Relaxed crystal structures

Ir2ZnB2 (I4/mmm), relaxed in PBE:
{"group": "I4/mmm", "cell": {"a": 2.984, "c": 12.727}, "sites": [["Ir", "4e", 0, 0, 0.372], ["Zn", "2a", 0, 0, 0], ["B", "4d", 0, 0.5, 0.25]]}

Ir2BeB2 (I4/mmm), relaxed in PBE:
{"group": "I4/mmm", "cell": {"a": 2.888, "c": 12.075}, "sites": [["Ir", "4e", 0, 0, 0.3833], ["Be", "2a", 0, 0, 0], ["B", "4d", 0, 0.5, 0.25]]}

Pt2BeB2 (I4/mmm), relaxed in PBE:
{"group": "I4/mmm", "cell": {"a": 3.053, "c": 11.694}, "sites": [["Pt", "4e", 0, 0, 0.3819], ["Be", "2a", 0, 0, 0], ["B", "4d", 0, 0.5, 0.25]]}

Ir2AlB2 (I4/mmm), relaxed in PBE:
{"group": "I4/mmm", "cell": {"a": 3.069, "c": 12.171}, "sites": [["Ir", "4e", 0, 0, 0.3766], ["Al", "2a", 0, 0, 0], ["B", "4d", 0, 0.5, 0.25]]}

Os2AlB2 (I4/mmm), relaxed in PBE:
{"group": "I4/mmm", "cell": {"a": 2.925, "c": 12.939}, "sites": [["Os", "4e", 0, 0, 0.3771], ["Al", "2a", 0, 0, 0], ["B", "4d", 0, 0.5, 0.25]]}

Ir2GaB2 (I4/mmm), relaxed in PBE:
{"group": "I4/mmm", "cell": {"a": 3.109, "c": 12.054}, "sites": [["Ir", "4e", 0, 0, 0.3753], ["Ga", "2a", 0, 0, 0], ["B", "4d", 0, 0.5, 0.25]]}

Ir2SiB2 (I4/mmm), relaxed in PBE:
{"group": "I4/mmm", "cell": {"a": 3.092, "c": 11.771}, "sites": [["Ir", "4e", 0, 0, 0.3811], ["Si", "2a", 0, 0, 0], ["B", "4d", 0, 0.5, 0.25]]}

Ir2B2O (I4/mmm), relaxed in PBE:
{"group": "I4/mmm", "cell": {"a": 3.717, "c": 10.161}, "sites": [["O", "2a", 0, 0, 0], ["Ir", "4d", 0, 0.5, 0.25], ["B", "4e", 0, 0, 0.1336]]}

Pt2B2O (I4/mmm), relaxed in PBE:
{"group": "I4/mmm", "cell": {"a": 3.837, "c": 9.702}, "sites": [["O", "2a", 0, 0, 0], ["Pt", "4d", 0, 0.5, 0.25], ["B", "4e", 0, 0, 0.14]]}

Pd2B2O (I4/mmm), relaxed in PBE:
{"group": "I4/mmm", "cell": {"a": 3.862, "c": 9.496}, "sites": [["O", "2a", 0, 0, 0], ["Pd", "4d", 0, 0.5, 0.25], ["B", "4e", 0, 0, 0.1428]]}

Ni2B2O (I4/mmm), relaxed in PBE:
{"group": "I4/mmm", "cell": {"a": 3.403, "c": 9.89}, "sites": [["O", "2a", 0, 0, 0], ["Ni", "4d", 0, 0.5, 0.25], ["B", "4e", 0, 0, 0.1366]]}

Pt2B2N (I4/mmm), relaxed in PBE:
{"group": "I4/mmm", "cell": {"a": 3.824, "c": 9.937}, "sites": [["N", "2a", 0, 0, 0], ["Pt", "4d", 0, 0.5, 0.25], ["B", "4e", 0, 0, 0.1359]]}

Li2BN2 (I4/mmm), relaxed in PBE:
{"group": "I4/mmm", "cell": {"a": 3.704, "c": 9.134}, "sites": [["B", "2a", 0, 0, 0], ["Li", "4d", 0, 0.5, 0.25], ["N", "4e", 0, 0, 0.1466]]}

IrBe2B2 (I4/mmm), relaxed in PBE:
{"group": "I4/mmm", "cell": {"a": 3.141, "c": 8.593}, "sites": [["Ir", "2a", 0, 0, 0], ["Be", "4d", 0, 0.5, 0.25], ["B", "4e", 0, 0, 0.4031]]}
